Relaxed structures from a DFT study of Zr substituting for Al at the Σ9 (221)[1-10] symmetric tilt grain boundary in CsCl-type NiAl

They can include metastable forms and reference structures, such as a clean host or a free molecule. Learned potentials proposed many of the starting structures, and made any amorphous part.

A periodic cell (Al83Ni84Zr), relaxed in r2SCAN with the first 21 atoms held:
168
Lattice="6.075 6.075 0 -6.075 6.075 0 0 0 27.7289" pbc="T T T"
Al -4.05 4.291 0.31
Al 0 4.291 0.31
Al 4.05 4.291 0.31
Ni 0 2.107 1.282
Ni -4.05 6.519 1.345
Ni 0 6.519 1.345
Ni 4.05 6.519 1.345
Ni -2.025 8.182 1.282
Ni 2.025 8.182 1.282
Ni -2.025 4.365 26.165
Ni 2.025 4.366 26.165
Ni 0 10.44 26.165
Ni -4.05 5.968 26.339
Ni 0 5.968 26.339
Ni 4.05 5.968 26.339
Al -2.025 2.268 27.45
Al 2.025 2.268 27.45
Al 0 8.343 27.45
Al 0 0.327 27.491
Al -2.025 6.402 27.491
Al 2.025 6.402 27.491
Al -2.026 5.568 2.28
Al 2.025 5.572 2.278
Al 0.001 11.643 2.28
Al -2.024 2.724 2.746
Al 2.024 2.723 2.746
Ni -4.052 4.191 2.74
Ni -0.001 4.193 2.736
Ni 4.046 4.193 2.736
Al -0.003 8.799 2.746
Ni 0.002 1.567 3.656
Ni -2.029 7.641 3.656
Ni 2.024 7.65 3.654
Al -4.051 6.238 4.011
Al -0.001 6.244 4.003
Al 4.05 6.244 4.003
Ni -2.024 4.787 4.532
Ni 2.023 4.79 4.526
Ni -0.004 10.862 4.532
Al 0.001 3.498 5.032
Al -2.028 9.572 5.032
Al 2.024 9.574 5.041
Ni -2.022 2.143 5.433
Ni 2.023 2.139 5.437
Ni -0.006 8.218 5.433
Al 2.024 6.86 5.94
Al 0.001 0.773 5.951
Al -2.028 6.848 5.951
Ni -4.051 5.508 6.427
Ni 0.003 5.515 6.404
Ni 4.045 5.515 6.404
Al -2.026 4.155 6.914
Al 2.023 4.156 6.902
Al -0.003 10.23 6.914
Ni 0.002 2.798 7.389
Ni -2.032 8.873 7.389
Ni 2.022 8.877 7.404
Al -4.052 7.533 7.839
Al -0.007 7.542 7.832
Al 4.052 7.543 7.832
Ni 2.023 6.193 8.325
Ni 0.001 0.101 8.361
Ni -2.031 6.175 8.361
Al -4.053 4.822 8.812
Al -0.006 4.82 8.778
Al 4.05 4.82 8.778
Ni -2.03 3.507 9.309
Ni 2.022 3.502 9.284
Ni -0.001 9.581 9.309
Al 0.001 2.098 9.774
Al -2.033 8.172 9.775
Al 2.022 8.16 9.793
Ni -0.026 6.803 10.134
Ni 4.069 6.804 10.133
Ni -4.054 6.823 10.165
Al 2.022 5.569 10.746
Al -2.033 5.54 10.881
Al 0 11.615 10.881
Ni -4.053 4.053 11.136
Ni 0.012 4.087 11.101
Ni 4.032 4.086 11.101
Al -2.045 2.732 11.624
Al 2.02 2.785 11.636
Al 0.011 8.807 11.624
Ni 0.006 1.677 12.313
Ni -2.042 7.752 12.313
Ni -0.032 6.146 12.47
Ni 4.071 6.146 12.47
Ni -4.055 6.156 12.457
Ni 2.02 7.703 12.451
Al 2.02 5.418 13.331
Al -0.057 3.761 13.59
Al -2.073 5.692 13.629
Al -1.978 9.836 13.59
Al 2.019 9.791 13.631
Al 0.038 11.767 13.629
Al -0.226 7.833 14.131
Al 4.265 7.833 14.131
Al -4.056 7.846 14.166
Ni 2.019 3.996 15.126
Ni -2.1 3.901 15.158
Ni -4.055 5.613 15.216
Ni -0.135 5.567 15.215
Ni 4.174 5.567 15.215
Ni 0.064 9.977 15.159
Zr 2.02 6.837 15.723
Al 0.038 0.533 16.152
Al -2.074 6.608 16.152
Al 0.034 3.405 16.623
Ni -4.054 7.988 16.596
Ni -0.099 8.003 16.615
Ni 4.139 8.003 16.615
Al -2.068 9.48 16.623
Al 2.021 9.522 16.776
Ni -1.996 4.554 17.528
Ni 2.022 4.623 17.479
Ni -0.037 10.629 17.528
Al -4.055 5.951 17.904
Al 0.003 5.957 17.863
Al 4.038 5.957 17.863
Ni 2.019 7.365 18.32
Ni 0.013 1.33 18.405
Ni -2.047 7.404 18.405
Al -2.039 2.597 18.908
Al 2.021 2.643 18.881
Al 0.004 8.673 18.908
Ni -0.011 3.967 19.298
Ni -2.022 10.042 19.298
Ni 2.021 10.033 19.316
Al -2.032 5.323 19.823
Al 2.021 5.325 19.808
Al -0.001 11.398 19.823
Ni -0.011 6.646 20.286
Ni 4.054 6.646 20.287
Ni -4.054 6.681 20.275
Al -0.007 1.939 20.779
Al -2.027 8.014 20.779
Al 2.021 7.996 20.761
Ni -2.037 3.282 21.265
Ni 2.021 3.29 21.252
Ni 0.003 9.357 21.266
Al -4.054 4.625 21.704
Al -0.008 4.616 21.705
Al 4.049 4.616 21.705
Ni -2.032 5.979 22.232
Ni 2.021 5.966 22.224
Ni -0.002 12.053 22.232
Al -4.053 7.332 22.653
Al -0.001 7.321 22.653
Al 4.043 7.321 22.654
Ni -0.008 2.562 23.17
Ni -2.023 8.636 23.17
Ni 2.022 8.636 23.163
Al -2.029 3.975 23.644
Al 2.022 3.971 23.641
Al -0.001 10.05 23.645
Ni -4.053 5.34 24.016
Ni -0.001 5.33 24.02
Ni 4.045 5.329 24.021
Al -0.004 0.511 24.75
Al -2.025 6.586 24.75
Al 2.023 6.585 24.747
Ni -4.053 8.048 24.96
Ni 0 8.049 24.96
Ni 4.044 8.05 24.961
Al -0.001 3.288 25.506
Al -2.026 9.362 25.506
Al 2.024 9.367 25.502

A slab (Al83Ni84Zr), relaxed in r2SCAN with the first 21 atoms held:
168
Lattice="6.075 6.075 0 -6.075 6.075 0 0 0 39.63" pbc="T T F"
Ni -2.024 4.349 16.581
Ni 2.026 4.349 16.581
Ni 0.001 10.424 16.581
Ni -4.049 5.957 16.733
Ni 0.001 5.957 16.733
Ni 4.051 5.957 16.733
Al -2.024 2.251 17.849
Al 2.026 2.251 17.849
Al 0.001 8.326 17.849
Al 0.001 0.313 17.891
Al -2.024 6.388 17.891
Al 2.026 6.388 17.891
Al -4.049 4.27 18.435
Al 0.001 4.27 18.435
Al 4.051 4.27 18.435
Ni 0.001 2.087 19.417
Ni -2.024 8.162 19.417
Ni 2.026 8.162 19.417
Ni -4.049 6.499 19.472
Ni 0.001 6.499 19.472
Ni 4.051 6.499 19.472
Al 0.003 0.61 6.496
Al -2.022 6.685 6.496
Al 2.028 6.685 6.496
Ni -4.047 8.02 7.014
Ni 0.003 8.02 7.014
Ni 4.053 8.02 7.014
Al 0.003 3.304 7.236
Al -2.022 9.379 7.236
Al 2.028 9.379 7.236
Ni -2.022 4.577 7.86
Ni 2.028 4.577 7.86
Ni 0.003 10.652 7.86
Al -4.048 5.936 8.208
Al 0.002 5.936 8.208
Al 4.052 5.936 8.208
Ni 0.002 1.225 8.837
Ni -2.023 7.3 8.837
Ni 2.027 7.3 8.837
Al -2.024 2.574 9.283
Al 2.026 2.574 9.283
Al 0.001 8.649 9.283
Ni 0.002 3.94 9.694
Ni -2.023 10.015 9.694
Ni 2.027 10.015 9.694
Al -2.024 5.277 10.21
Al 2.026 5.277 10.21
Al 0.001 11.352 10.21
Ni -4.048 6.618 10.672
Ni 0.002 6.618 10.672
Ni 4.052 6.618 10.672
Al 0.001 1.907 11.177
Al -2.024 7.982 11.177
Al 2.026 7.982 11.177
Ni -2.024 3.257 11.645
Ni 2.026 3.257 11.645
Ni 0.001 9.332 11.645
Al -4.049 4.591 12.102
Al 0.001 4.591 12.102
Al 4.051 4.591 12.102
Ni -2.025 5.954 12.623
Ni 2.025 5.954 12.623
Ni 0 12.029 12.623
Al -4.049 7.306 13.047
Al 0.001 7.306 13.047
Al 4.051 7.306 13.047
Ni 0 2.54 13.568
Ni -2.025 8.615 13.568
Ni 2.025 8.615 13.568
Al -2.025 3.953 14.038
Al 2.025 3.953 14.038
Al 0.001 10.028 14.038
Ni -4.051 5.316 14.409
Ni -0.001 5.316 14.409
Ni 4.049 5.316 14.409
Al 0 0.491 15.147
Al -2.025 6.566 15.147
Al 2.025 6.566 15.147
Ni -4.051 8.033 15.359
Ni -0.001 8.033 15.359
Ni 4.049 8.033 15.359
Al 0.001 3.279 15.898
Al -2.024 9.354 15.898
Al 2.026 9.354 15.898
Al -2.025 5.57 20.413
Al 2.026 5.571 20.41
Al 0.002 11.645 20.413
Al -2.023 2.72 20.875
Al 2.025 2.719 20.875
Ni -4.05 4.188 20.868
Ni 0 4.188 20.867
Ni 4.049 4.188 20.867
Al -0.001 8.795 20.874
Ni 0.003 1.573 21.798
Ni -2.027 7.649 21.798
Ni 2.025 7.653 21.796
Al -4.049 6.245 22.14
Al 0 6.249 22.132
Al 4.051 6.249 22.133
Ni -2.024 4.798 22.664
Ni 2.025 4.798 22.658
Ni -0.001 10.873 22.664
Al 0.001 3.509 23.168
Al -2.026 9.584 23.168
Al 2.025 9.586 23.171
Ni 2.024 2.149 23.581
Ni -2.022 2.151 23.575
Ni -0.004 8.226 23.574
Al 0.002 0.787 24.095
Al -2.028 6.862 24.095
Al 2.025 6.867 24.085
Ni -4.05 5.528 24.55
Ni 0 5.535 24.53
Ni 4.05 5.535 24.53
Al -2.024 4.176 25.046
Al 2.024 4.179 25.034
Al -0.002 10.251 25.046
Ni 0.006 2.819 25.526
Ni -2.033 8.894 25.525
Ni 2.025 8.894 25.525
Al -4.051 7.555 25.992
Al -0.007 7.56 25.978
Al 4.056 7.56 25.978
Ni 0.004 0.12 26.513
Ni -2.029 6.195 26.513
Ni 2.025 6.207 26.486
Al -4.051 4.848 26.925
Al 0 4.857 26.904
Al 4.049 4.857 26.904
Ni -2.014 3.548 27.433
Ni 2.024 3.565 27.408
Ni -0.012 9.623 27.433
Al 0.003 2.117 27.905
Al -2.029 8.193 27.905
Al 2.024 8.203 27.881
Ni -4.05 6.808 28.323
Ni 0.001 6.817 28.298
Ni 4.048 6.817 28.299
Al -2.029 5.577 29.121
Al 2.025 5.575 29.09
Al 0.004 11.652 29.122
Ni -4.049 4.117 29.246
Ni 0.002 4.143 29.208
Ni 4.05 4.144 29.208
Al 2.025 2.814 29.699
Al -2.004 2.781 29.753
Al -0.02 8.857 29.753
Ni 2.025 7.777 30.305
Ni 0.033 1.735 30.426
Ni -2.058 7.81 30.424
Ni -0.002 6.233 30.639
Ni 4.054 6.233 30.64
Ni -4.049 6.197 30.657
Al 0.048 3.873 31.638
Al -2.071 9.947 31.638
Zr 2.026 9.832 31.927
Al -2.042 5.986 32.002
Al 0.02 12.061 32.003
Al 2.025 6.196 32.06
Al -4.05 7.992 32.255
Al -1.82 1.825 32.372
Al -0.205 7.899 32.371
Ni 2.026 4.11 33.108
Ni -1.874 4.007 33.224
Ni 0.006 5.625 33.168
Ni 4.045 5.625 33.167
Ni -0.151 10.082 33.224
Ni -4.047 5.78 33.295

A slab (Al83Ni84Zr), relaxed in r2SCAN with the first 21 atoms held:
168
Lattice="6.075 6.075 0 -6.075 6.075 0 0 0 39.63" pbc="T T F"
Ni -2.024 4.349 16.581
Ni 2.026 4.349 16.581
Ni 0.001 10.424 16.581
Ni -4.049 5.957 16.733
Ni 0.001 5.957 16.733
Ni 4.051 5.957 16.733
Al -2.024 2.251 17.849
Al 2.026 2.251 17.849
Al 0.001 8.326 17.849
Al 0.001 0.313 17.891
Al -2.024 6.388 17.891
Al 2.026 6.388 17.891
Al -4.049 4.27 18.435
Al 0.001 4.27 18.435
Al 4.051 4.27 18.435
Ni 0.001 2.087 19.417
Ni -2.024 8.162 19.417
Ni 2.026 8.162 19.417
Ni -4.049 6.499 19.472
Ni 0.001 6.499 19.472
Ni 4.051 6.499 19.472
Al 2.03 6.569 6.445
Al 0.066 0.557 6.489
Al -2.082 6.632 6.489
Zr 2.031 9.437 6.875
Ni -0.041 7.934 6.993
Ni 4.102 7.933 6.993
Ni -4.044 8.023 7.03
Al -0.01 3.284 7.243
Al -2.006 9.36 7.243
Ni 2.03 4.545 7.872
Ni -1.994 4.606 7.861
Ni -0.02 10.681 7.86
Al 0.024 5.921 8.24
Al 4.035 5.921 8.241
Al -4.046 5.973 8.283
Ni -0.005 1.221 8.847
Ni -2.01 7.297 8.846
Ni 2.029 7.345 8.756
Al -2.028 2.584 9.252
Al 2.027 2.566 9.303
Al 0.01 8.66 9.252
Ni 2.029 10.007 9.609
Ni 0.012 3.939 9.716
Ni -2.03 10.012 9.716
Al -2.027 5.265 10.225
Al 2.028 5.298 10.207
Al 0.007 11.34 10.224
Ni -4.047 6.613 10.693
Ni -0.004 6.628 10.675
Ni 4.06 6.628 10.675
Al 2.027 7.988 11.143
Al 0.006 1.907 11.181
Al -2.027 7.981 11.181
Ni -2.012 3.24 11.647
Ni -0.009 9.315 11.647
Ni 2.026 3.277 11.654
Al -4.048 4.572 12.087
Al -0.002 4.597 12.109
Al 4.054 4.597 12.109
Ni -2.033 5.953 12.627
Ni 2.026 5.962 12.62
Ni 0.009 12.028 12.628
Al -0.003 7.304 13.049
Al 4.055 7.304 13.049
Al -4.049 7.31 13.054
Ni 0.005 2.545 13.571
Ni -2.028 8.62 13.572
Ni 2.026 8.607 13.558
Al -2.025 3.95 14.035
Al 2.026 3.961 14.044
Al 0.002 10.025 14.035
Ni -4.051 5.309 14.402
Ni -0.004 5.317 14.414
Ni 4.055 5.317 14.414
Al 0.005 0.49 15.149
Al -2.029 6.565 15.149
Al 2.025 6.568 15.147
Ni -4.05 8.036 15.358
Ni -0.001 8.032 15.358
Ni 4.05 8.032 15.359
Al 0 3.278 15.901
Al -2.023 9.353 15.901
Al 2.026 9.354 15.894
Al -2.024 5.571 20.412
Al 2.026 5.571 20.412
Al 0.001 11.646 20.412
Al -2.024 2.72 20.874
Al 2.025 2.721 20.874
Ni -4.05 4.188 20.868
Ni -0.001 4.189 20.867
Ni 4.05 4.189 20.867
Al 0 8.795 20.874
Ni 0 1.577 21.797
Ni -2.025 7.652 21.797
Ni 2.025 7.651 21.797
Al -4.049 6.248 22.136
Al 0.001 6.248 22.136
Al 4.051 6.248 22.136
Ni -2.024 4.798 22.662
Ni 2.026 4.799 22.663
Ni 0.001 10.873 22.662
Al 0.001 3.511 23.168
Al -2.024 9.586 23.168
Al 2.026 9.585 23.168
Ni -2.024 2.152 23.574
Ni 2.025 2.152 23.574
Ni 0 8.227 23.574
Al 0.001 0.791 24.091
Al -2.025 6.866 24.091
Al 2.025 6.866 24.091
Ni -4.05 5.531 24.539
Ni 0 5.532 24.539
Ni 4.05 5.532 24.539
Al -2.025 4.178 25.045
Al 2.025 4.178 25.045
Al 0 10.253 25.045
Ni 0 2.824 25.523
Ni -2.025 8.899 25.523
Ni 2.025 8.899 25.524
Al -4.05 7.56 25.978
Al 0 7.56 25.978
Al 4.05 7.56 25.978
Ni 0.001 0.127 26.5
Ni -2.024 6.202 26.5
Ni 2.026 6.202 26.5
Al -4.05 4.857 26.92
Al 0 4.857 26.92
Al 4.05 4.857 26.92
Ni -2.025 3.55 27.433
Ni 2.025 3.549 27.433
Ni 0 9.624 27.433
Al 0 2.123 27.891
Al -2.025 8.198 27.891
Al 2.025 8.198 27.891
Ni -4.05 6.829 28.305
Ni 0 6.829 28.305
Ni 4.05 6.829 28.305
Al -2.025 5.58 29.069
Al 2.025 5.58 29.069
Al 0 11.655 29.07
Ni -4.048 4.118 29.229
Ni 0.002 4.118 29.228
Ni 4.052 4.118 29.229
Al -2.024 2.799 29.748
Al 2.026 2.799 29.748
Al 0.001 8.874 29.748
Ni 0.001 1.711 30.374
Ni -2.024 7.786 30.374
Ni 2.026 7.786 30.374
Ni -4.048 6.188 30.624
Ni 0.002 6.188 30.624
Ni 4.052 6.188 30.624
Al 0.001 3.775 31.685
Al -2.024 9.849 31.685
Al 2.026 9.85 31.685
Al -2.023 5.979 31.945
Al 2.027 5.979 31.945
Al 0.002 12.054 31.946
Al -4.049 7.884 32.303
Al 0.001 7.884 32.303
Al 4.051 7.884 32.303
Ni -2.024 4.003 33.121
Ni 2.026 4.003 33.121
Ni -4.047 5.576 33.135
Ni 0.002 5.576 33.135
Ni 4.052 5.576 33.135
Ni 0.001 10.077 33.121

A slab (Al83Ni84Zr), relaxed in r2SCAN with the first 21 atoms held:
168
Lattice="6.075 6.075 0 -6.075 6.075 0 0 0 39.63" pbc="T T F"
Ni -2.024 4.349 16.581
Ni 2.026 4.349 16.581
Ni 0.001 10.424 16.581
Ni -4.049 5.957 16.733
Ni 0.001 5.957 16.733
Ni 4.051 5.957 16.733
Al -2.024 2.251 17.849
Al 2.026 2.251 17.849
Al 0.001 8.326 17.849
Al 0.001 0.313 17.891
Al -2.024 6.388 17.891
Al 2.026 6.388 17.891
Al -4.049 4.27 18.435
Al 0.001 4.27 18.435
Al 4.051 4.27 18.435
Ni 0.001 2.087 19.417
Ni -2.024 8.162 19.417
Ni 2.026 8.162 19.417
Ni -4.049 6.499 19.472
Ni 0.001 6.499 19.472
Ni 4.051 6.499 19.472
Zr 2.025 6.579 6.215
Al -0.037 0.625 6.489
Al -1.987 6.7 6.489
Ni -4.049 8.027 7.01
Ni 0.019 8.005 7.008
Ni 4.033 8.005 7.008
Al 0.003 3.312 7.24
Al -2.027 9.388 7.241
Al 2.025 9.388 7.231
Ni 2.025 4.589 7.832
Ni -2.027 4.572 7.861
Ni 0.004 10.648 7.861
Al -4.05 5.942 8.192
Al -0.023 5.933 8.245
Al 4.073 5.933 8.245
Ni 2.025 7.267 8.69
Ni 0.009 1.242 8.842
Ni -2.033 7.317 8.841
Al -2.038 2.57 9.287
Al 2.025 2.574 9.289
Al 0.012 8.646 9.287
Ni -0.004 3.93 9.707
Ni -2.021 10.005 9.706
Ni 2.026 10.022 9.704
Al -2.03 5.28 10.211
Al 2.025 5.286 10.201
Al 0.005 11.354 10.211
Ni -4.05 6.623 10.672
Ni -0.004 6.615 10.678
Ni 4.055 6.615 10.679
Al 2.025 7.97 11.147
Al -0.001 1.904 11.184
Al -2.024 7.979 11.183
Ni -2.033 3.251 11.643
Ni 2.025 3.265 11.645
Ni 0.008 9.327 11.644
Al -4.05 4.59 12.104
Al -0.006 4.59 12.105
Al 4.056 4.59 12.105
Ni 2.024 5.949 12.611
Ni -2.035 5.954 12.63
Ni 0.008 12.028 12.63
Al -4.051 7.311 13.048
Al 0.001 7.303 13.047
Al 4.048 7.303 13.048
Ni -0.004 2.54 13.571
Ni -2.023 8.615 13.571
Ni 2.024 8.611 13.559
Al -2.027 3.952 14.038
Al 2.024 3.954 14.038
Al 0.002 10.027 14.038
Ni -4.051 5.318 14.411
Ni -0.002 5.314 14.409
Ni 4.05 5.314 14.41
Al -0.001 0.491 15.149
Al -2.025 6.566 15.149
Al 2.025 6.565 15.143
Ni -4.051 8.034 15.358
Ni 0.001 8.033 15.358
Ni 4.047 8.033 15.358
Al 0 3.279 15.899
Al -2.024 9.354 15.899
Al 2.026 9.353 15.895
Al -2.024 5.571 20.412
Al 2.026 5.571 20.412
Al 0.001 11.646 20.412
Al -2.025 2.72 20.874
Al 2.025 2.721 20.874
Ni -4.051 4.189 20.868
Ni -0.001 4.189 20.867
Ni 4.049 4.189 20.867
Al 0 8.796 20.874
Ni 0 1.576 21.797
Ni -2.026 7.652 21.797
Ni 2.024 7.651 21.797
Al -4.05 6.248 22.136
Al 0 6.248 22.136
Al 4.05 6.248 22.136
Ni -2.025 4.798 22.662
Ni 2.025 4.798 22.662
Ni 0 10.873 22.662
Al 0 3.511 23.168
Al -2.025 9.586 23.168
Al 2.025 9.586 23.168
Ni -2.026 2.152 23.574
Ni 2.024 2.152 23.574
Ni -0.001 8.227 23.573
Al -0.001 0.791 24.091
Al -2.026 6.865 24.091
Al 2.024 6.866 24.091
Ni -4.051 5.531 24.539
Ni -0.001 5.531 24.539
Ni 4.049 5.532 24.539
Al -2.026 4.178 25.045
Al 2.024 4.178 25.045
Al -0.001 10.253 25.045
Ni -0.001 2.824 25.523
Ni -2.026 8.899 25.523
Ni 2.024 8.899 25.523
Al -4.051 7.56 25.978
Al -0.001 7.56 25.977
Al 4.048 7.56 25.978
Ni -0.001 0.127 26.5
Ni -2.026 6.202 26.5
Ni 2.024 6.202 26.5
Al -4.052 4.857 26.919
Al -0.002 4.857 26.92
Al 4.048 4.857 26.92
Ni -2.027 3.549 27.432
Ni 2.023 3.549 27.433
Ni -0.002 9.624 27.432
Al -0.002 2.123 27.89
Al -2.027 8.198 27.89
Al 2.023 8.198 27.89
Ni -4.052 6.829 28.305
Ni -0.002 6.829 28.305
Ni 4.048 6.829 28.305
Al -2.027 5.579 29.069
Al 2.023 5.579 29.069
Al -0.002 11.654 29.069
Ni -4.05 4.118 29.228
Ni 0 4.118 29.228
Ni 4.05 4.118 29.228
Al -2.026 2.799 29.747
Al 2.024 2.798 29.747
Al -0.001 8.873 29.747
Ni -0.001 1.711 30.373
Ni -2.026 7.786 30.373
Ni 2.024 7.786 30.373
Ni -4.05 6.187 30.624
Ni 0 6.187 30.624
Ni 4.05 6.187 30.624
Al -0.001 3.774 31.684
Al -2.026 9.849 31.684
Al 2.024 9.849 31.684
Al -2.025 5.978 31.945
Al 2.025 5.979 31.945
Al 0 12.054 31.945
Al -4.051 7.883 32.302
Al -0.001 7.883 32.302
Al 4.049 7.883 32.302
Ni -2.026 4.002 33.12
Ni 2.024 4.002 33.12
Ni -4.049 5.576 33.134
Ni 0 5.576 33.134
Ni 4.05 5.576 33.134
Ni -0.001 10.077 33.12

A slab (Al83Ni84Zr), relaxed in r2SCAN with the first 21 atoms held:
168
Lattice="6.075 6.075 0 -6.075 6.075 0 0 0 39.63" pbc="T T F"
Ni -2.024 4.349 16.581
Ni 2.026 4.349 16.581
Ni 0.001 10.424 16.581
Ni -4.049 5.957 16.733
Ni 0.001 5.957 16.733
Ni 4.051 5.957 16.733
Al -2.024 2.251 17.849
Al 2.026 2.251 17.849
Al 0.001 8.326 17.849
Al 0.001 0.313 17.891
Al -2.024 6.388 17.891
Al 2.026 6.388 17.891
Al -4.049 4.27 18.435
Al 0.001 4.27 18.435
Al 4.051 4.27 18.435
Ni 0.001 2.087 19.417
Ni -2.024 8.162 19.417
Ni 2.026 8.162 19.417
Ni -4.049 6.499 19.472
Ni 0.001 6.499 19.472
Ni 4.051 6.499 19.472
Al 0.003 0.61 6.497
Al -2.022 6.685 6.496
Al 2.027 6.685 6.497
Ni -4.047 8.02 7.014
Ni 0.003 8.02 7.014
Ni 4.053 8.02 7.014
Al 0.002 3.304 7.236
Al -2.023 9.379 7.236
Al 2.027 9.379 7.236
Ni -2.022 4.577 7.86
Ni 2.028 4.577 7.86
Ni 0.003 10.652 7.86
Al -4.048 5.935 8.209
Al 0.002 5.935 8.208
Al 4.052 5.935 8.209
Ni 0.002 1.224 8.837
Ni -2.023 7.299 8.837
Ni 2.027 7.299 8.837
Al -2.024 2.574 9.283
Al 2.026 2.574 9.283
Al 0.001 8.649 9.283
Ni 0.001 3.94 9.694
Ni -2.024 10.015 9.694
Ni 2.026 10.015 9.694
Al -2.024 5.277 10.21
Al 2.026 5.277 10.21
Al 0.001 11.351 10.211
Ni -4.049 6.618 10.672
Ni 0.001 6.618 10.672
Ni 4.051 6.618 10.672
Al 0.001 1.906 11.177
Al -2.024 7.981 11.177
Al 2.026 7.981 11.177
Ni -2.024 3.257 11.645
Ni 2.026 3.257 11.645
Ni 0 9.332 11.645
Al -4.049 4.59 12.102
Al 0.001 4.59 12.102
Al 4.051 4.59 12.102
Ni -2.026 5.953 12.623
Ni 2.025 5.953 12.623
Ni -0.001 12.028 12.624
Al -4.05 7.306 13.047
Al 0 7.306 13.047
Al 4.05 7.306 13.047
Ni 0 2.539 13.568
Ni -2.025 8.614 13.568
Ni 2.025 8.614 13.568
Al -2.025 3.952 14.038
Al 2.025 3.953 14.038
Al 0 10.027 14.038
Ni -4.051 5.315 14.409
Ni -0.001 5.316 14.409
Ni 4.049 5.316 14.409
Al 0 0.491 15.147
Al -2.025 6.566 15.147
Al 2.025 6.566 15.147
Ni -4.051 8.033 15.359
Ni -0.001 8.033 15.359
Ni 4.049 8.033 15.359
Al 0.001 3.279 15.898
Al -2.024 9.353 15.898
Al 2.026 9.354 15.898
Al -2.024 5.573 20.413
Al 2.025 5.572 20.413
Al 0 11.647 20.412
Al -2.026 2.722 20.873
Al 2.024 2.722 20.872
Ni -4.053 4.189 20.868
Ni -0.002 4.191 20.866
Ni 4.05 4.189 20.868
Al -0.001 8.794 20.874
Ni -0.002 1.58 21.796
Ni -2.028 7.653 21.798
Ni 2.024 7.652 21.798
Al -0.001 6.248 22.139
Al -4.052 6.251 22.134
Al 4.05 6.251 22.134
Ni -2.03 4.801 22.663
Ni 2.026 4.802 22.664
Ni -0.002 10.873 22.663
Al -0.002 3.518 23.164
Al -2.026 9.586 23.17
Al 2.022 9.585 23.169
Ni -2.027 2.156 23.572
Ni 2.021 2.156 23.572
Ni -0.003 8.227 23.576
Al -0.003 0.793 24.087
Al -2.028 6.866 24.092
Al 2.022 6.867 24.092
Ni -4.055 5.532 24.532
Ni -0.003 5.532 24.549
Ni 4.048 5.532 24.533
Al -2.031 4.181 25.047
Al 2.024 4.181 25.047
Al -0.004 10.25 25.047
Ni -0.004 2.831 25.51
Ni -2.03 8.897 25.527
Ni 2.021 8.897 25.526
Al -4.054 7.562 25.973
Al -0.005 7.563 25.982
Al 4.044 7.562 25.973
Ni -0.005 0.128 26.486
Ni -2.033 6.206 26.506
Ni 2.024 6.206 26.505
Al -4.061 4.861 26.915
Al -0.006 4.859 26.928
Al 4.049 4.861 26.915
Ni -2.041 3.549 27.436
Ni 2.029 3.549 27.436
Ni -0.006 9.623 27.443
Al -0.007 2.133 27.856
Al -2.03 8.199 27.908
Al 2.017 8.199 27.907
Ni -4.062 6.84 28.302
Ni -0.007 6.839 28.312
Ni 4.049 6.841 28.301
Al -2.034 5.585 29.048
Al 2.02 5.585 29.046
Al -0.007 11.641 29.067
Ni -4.046 4.128 29.22
Ni -0.006 4.101 29.232
Ni 4.035 4.128 29.22
Al -2.044 2.792 29.765
Al 2.03 2.794 29.766
Al -0.007 8.886 29.761
Ni -0.006 1.686 30.255
Ni -2.005 7.79 30.468
Ni 1.99 7.789 30.469
Ni -4.072 6.207 30.62
Ni -0.007 6.173 30.609
Ni 4.059 6.208 30.62
Al -0.008 3.616 31.702
Al -2 9.929 31.654
Al 1.986 9.932 31.652
Al -2.031 5.827 31.87
Al 2.017 5.822 31.865
Al -0.008 0.119 32.025
Al -3.826 7.865 32.351
Al 3.805 7.864 32.352
Zr -0.004 7.872 32.523
Ni -2.049 3.96 33.165
Ni 2.032 3.96 33.167
Ni -0.007 5.404 33.16
Ni -4.05 5.596 33.158
Ni 4.035 5.595 33.157
Ni -0.007 10.259 33.185
